Relaxed surfaces of Al9ScC2Rb2Se12 (P-4m2)

Miller indices refer to the conventional cell with roughly a = 7.5 Å, c = 10.6 Å. A slab's termination, or an adsorbate's site, needn't be the most stable one. Unless it was free, the lattice is the bulk crystal's, which may come from another functional.

A (100) slab (18 Al, 4 C, 4 Rb, 2 Sc and 24 Se atoms), relaxed in r2SCAN with the first 20 atoms held:
52
Lattice="7.4722 0 0 0 10.5287 0 0 0 30.7811" pbc="T T F"
Al 1.603 1.46 13.489
Al 5.87 1.46 13.489
C 0 2.623 13.489
Se 3.736 2.606 13.489
Sc 3.736 5.264 13.489
Rb 0 7.892 13.489
Se 3.736 7.922 13.489
Al 0 3.745 15.124
Se 1.803 0 15.422
Se 5.669 0 15.422
Se 1.866 5.264 15.359
Se 5.606 5.264 15.359
Al 3.736 9.069 15.622
Al 0 0 17.225
Se 0 2.525 17.225
Rb 3.736 2.637 17.225
Al 2.101 6.784 17.225
Al 5.371 6.784 17.225
C 3.736 7.905 17.225
Se 0 8.004 17.225
Se 1.869 0.025 7.745
Se 5.603 0.025 7.745
Al 3.736 9.488 8.582
Al 0 0.251 9.293
Se 0 7.905 9.269
Rb 3.736 2.578 9.508
Se 0 2.677 9.584
C 3.736 8.076 9.961
Al 2.044 7.157 10.198
Al 5.428 7.157 10.198
Se 1.897 5.223 11.512
Se 5.575 5.223 11.512
Al 3.736 9.301 11.541
Se 1.713 10.523 11.567
Se 5.76 10.523 11.567
Al 0 3.592 11.742
Al 3.736 8.898 18.948
Se 1.972 5.265 19.114
Se 5.5 5.265 19.114
Se 1.787 10.481 19.069
Se 5.686 10.481 19.069
Al 0 3.96 19.158
Al 1.676 1.82 20.477
Al 5.796 1.82 20.477
C 0 2.754 20.746
Se 3.736 8.054 21.114
Sc 3.736 5.433 21.341
Rb 0 7.772 21.293
Se 3.736 2.501 21.425
Al 0 4.112 22.188
Se 1.849 5.125 23.068
Se 5.623 5.125 23.068

A (100) slab (18 Al, 4 C, 4 Rb, 2 Sc and 24 Se atoms), relaxed in r2SCAN with the first 26 atoms held:
52
Lattice="7.4722 0 0 0 10.5287 0 0 0 29.2417" pbc="T T F"
Al 1.603 1.46 11.686
Al 5.87 1.46 11.686
C 0 2.623 11.686
Se 3.736 2.606 11.686
Sc 3.736 5.264 11.686
Rb 0 7.892 11.686
Se 3.736 7.922 11.686
Al 0 3.745 13.321
Se 1.803 0 13.619
Se 5.669 0 13.619
Se 1.866 5.264 13.556
Se 5.606 5.264 13.556
Al 3.736 9.069 13.82
Al 0 0 15.422
Se 0 2.525 15.422
Rb 3.736 2.637 15.422
Al 2.101 6.784 15.422
Al 5.371 6.784 15.422
C 3.736 7.905 15.422
Se 0 8.004 15.422
Al 3.736 9.069 17.025
Se 1.803 0 17.225
Se 5.669 0 17.225
Se 1.866 5.264 17.288
Se 5.606 5.264 17.288
Al 0 3.745 17.523
Se 0 8.142 7.479
Se 0 2.354 7.693
Rb 3.736 2.522 8.023
C 3.736 7.895 8.047
Al 2.089 7.047 8.235
Al 5.383 7.047 8.235
Al 0 0.08 8.355
Se 1.872 5.104 9.554
Se 5.6 5.104 9.554
Al 3.736 8.992 9.581
Se 1.897 0.004 9.752
Se 5.575 0.004 9.752
Al 0 3.552 9.916
Se 3.736 2.597 18.87
C 0 2.617 19.093
Al 1.611 1.498 19.232
Al 5.862 1.498 19.232
Se 3.736 7.946 19.16
Sc 3.736 5.166 19.466
Rb 0 7.886 19.544
Al 0 4.002 20.472
Al 3.736 9.844 20.583
Se 1.701 0.139 21.186
Se 5.772 0.139 21.186
Se 1.869 5.111 21.252
Se 5.603 5.111 21.252

A (101) slab (18 Al, 4 C, 4 Rb, 2 Sc and 24 Se atoms), relaxed in r2SCAN with the first 20 atoms held:
52
Lattice="7.4722 0 0 0 12.9107 0 0 0 27.6333" pbc="T T F"
C 3.736 2.122 12.071
Se 0 2.203 12.128
Se 1.803 5.305 12.119
Se 5.669 5.305 12.119
Se 3.736 8.549 12.051
C 0 8.563 12.061
Se 1.866 11.799 12.065
Se 5.606 11.799 12.065
Al 0 4.262 13.59
Sc 3.736 10.717 13.59
Al 0 8.531 14.044
Al 3.736 2.143 14.052
Se 1.803 3.218 15.06
Se 5.669 3.218 15.06
Se 0 6.321 15.051
Rb 3.736 6.412 15.116
Se 1.866 9.635 15.115
Se 5.606 9.635 15.115
Rb 0 12.86 15.111
Se 3.736 12.885 15.128
Se 1.744 7.551 8.942
Se 5.728 7.551 8.942
Se 0 10.586 8.922
Se 1.974 1.125 8.958
Se 5.499 1.125 8.958
Se 3.736 4.143 8.983
Al 3.736 6.429 9.035
Al 0 12.875 9.035
Rb 0 4.266 9.089
Rb 3.736 10.732 9.084
Al 2.128 1.227 11.347
Al 5.344 1.227 11.347
Al 1.582 7.621 11.334
Al 5.89 7.621 11.334
Al 0 10.398 11.314
Al 3.736 3.968 11.372
Al 1.516 3.36 17.444
Al 5.956 3.36 17.444
Al 0 6.001 17.43
Al 2.194 9.827 17.485
Al 5.278 9.827 17.485
Al 3.736 12.481 17.502
C 0 4.247 18.076
C 3.736 10.703 18.072
Se 3.736 4.116 18.306
Se 1.764 7.523 18.349
Se 5.708 7.523 18.349
Se 1.974 1.096 18.499
Se 5.498 1.096 18.499
Se 0 10.565 18.536
Al 0 12.85 18.57
Sc 3.736 6.38 19.266
